Relaxed structures from a DFT study of a free-standing 1.29 nm thick (100) film of NiAl (Pm-3m); 9 atomic layers, both faces Al-terminated, with 6.1 Cl atoms/nm² adsorbed in an ordered layer on the top face

They can include metastable forms, forms that only their symmetry keeps from distorting, and reference structures, such as a clean host or a free molecule. Many lattices were held, and may come from another functional.

A film (10 Al, 1 Cl and 8 Ni atoms), relaxed in PBEsol:
19
Lattice="2.8616 2.8616 0 -2.8616 2.8616 0 0 0 26.4" pbc="T T F"
Al -1.464 4.254 7.464
Al 1.402 4.254 7.469
Ni -0.031 2.826 8.817
Ni -0.031 5.682 8.817
Al -1.461 4.255 10.303
Al 1.402 4.255 10.307
Ni -0.029 2.825 11.747
Ni -0.029 5.688 11.746
Al -1.458 4.257 13.183
Al 1.402 4.258 13.184
Ni -0.027 2.826 14.622
Ni -0.028 5.691 14.622
Al 1.403 4.26 16.036
Al -1.458 4.26 16.068
Ni -0.028 2.829 17.556
Ni 2.833 2.833 17.558
Al 1.405 4.262 18.805
Al -1.457 4.261 18.973
Cl 1.134 1.433 21.113

A film (10 Al, 1 Cl and 8 Ni atoms), relaxed in PBEsol:
19
Lattice="2.8616 2.8616 0 -2.8616 2.8616 0 0 0 26.4" pbc="T T F"
Al -1.437 4.271 7.467
Al 1.428 4.271 7.467
Ni -0.005 2.843 8.815
Ni -0.005 5.698 8.815
Al -1.435 4.271 10.302
Al 1.426 4.271 10.302
Ni -0.005 2.836 11.743
Ni -0.005 5.705 11.743
Al -1.432 4.271 13.176
Al 1.423 4.271 13.176
Ni -0.005 2.835 14.615
Ni -0.005 5.707 14.615
Al -1.439 4.271 16.038
Al 1.43 4.271 16.038
Ni -0.005 2.843 17.528
Ni -0.005 5.698 17.528
Al 1.406 1.409 18.877
Al 1.446 4.271 18.877
Cl -0.005 1.409 20.836

A film (10 Al, 1 Cl and 8 Ni atoms), relaxed in r2SCAN:
19
Lattice="2.8616 2.8616 0 -2.8616 2.8616 0 0 0 26.4" pbc="T T F"
Al -1.428 4.271 7.492
Al 1.419 4.271 7.492
Ni -0.005 2.832 8.807
Ni -0.005 5.709 8.807
Al -1.432 4.271 10.307
Al 1.423 4.271 10.307
Ni -0.005 2.835 11.746
Ni -0.005 5.706 11.746
Al -1.434 4.271 13.178
Al 1.424 4.271 13.178
Ni -0.005 2.837 14.617
Ni -0.005 5.704 14.617
Al -1.442 4.271 16.035
Al 1.433 4.271 16.035
Ni -0.005 2.857 17.526
Ni -0.005 5.684 17.526
Al -1.401 1.409 18.856
Al 1.392 1.409 18.856
Cl -0.005 1.409 20.831

A film (10 Al, 1 Cl and 8 Ni atoms), relaxed in PBEsol:
19
Lattice="2.8616 2.8616 0 -2.8616 2.8616 0 0 0 26.4" pbc="T T F"
Al 1.422 1.431 7.479
Al 1.422 4.292 7.484
Ni -0.009 2.862 8.831
Ni 2.852 2.862 8.831
Al 1.422 1.431 10.317
Al 1.422 4.292 10.321
Ni -0.009 2.862 11.759
Ni 2.852 2.862 11.759
Al 1.422 1.431 13.195
Al 1.422 4.292 13.196
Ni -0.009 2.862 14.632
Ni 2.852 2.862 14.632
Al 1.422 4.292 16.045
Al 1.422 1.431 16.079
Ni -0.009 2.862 17.568
Ni 2.852 2.862 17.568
Al 1.422 4.292 18.811
Al 1.422 1.431 18.987
Cl 1.422 1.431 21.139

A film (10 Al, 1 Cl and 8 Ni atoms), relaxed in r2SCAN:
19
Lattice="2.8616 2.8616 0 -2.8616 2.8616 0 0 0 26.4" pbc="T T F"
Al 1.422 1.431 7.51
Al 1.422 4.292 7.51
Ni -0.009 2.862 8.823
Ni 2.852 2.862 8.823
Al 1.422 1.431 10.321
Al 1.422 4.292 10.322
Ni -0.009 2.862 11.761
Ni 2.852 2.862 11.761
Al 1.422 1.431 13.198
Al 1.422 4.292 13.195
Ni -0.009 2.862 14.634
Ni 2.852 2.862 14.634
Al 1.422 4.292 16.038
Al 1.422 1.431 16.08
Ni -0.009 2.862 17.565
Ni 2.852 2.862 17.565
Al 1.422 4.292 18.773
Al 1.422 1.431 18.986
Cl 1.422 1.431 21.135
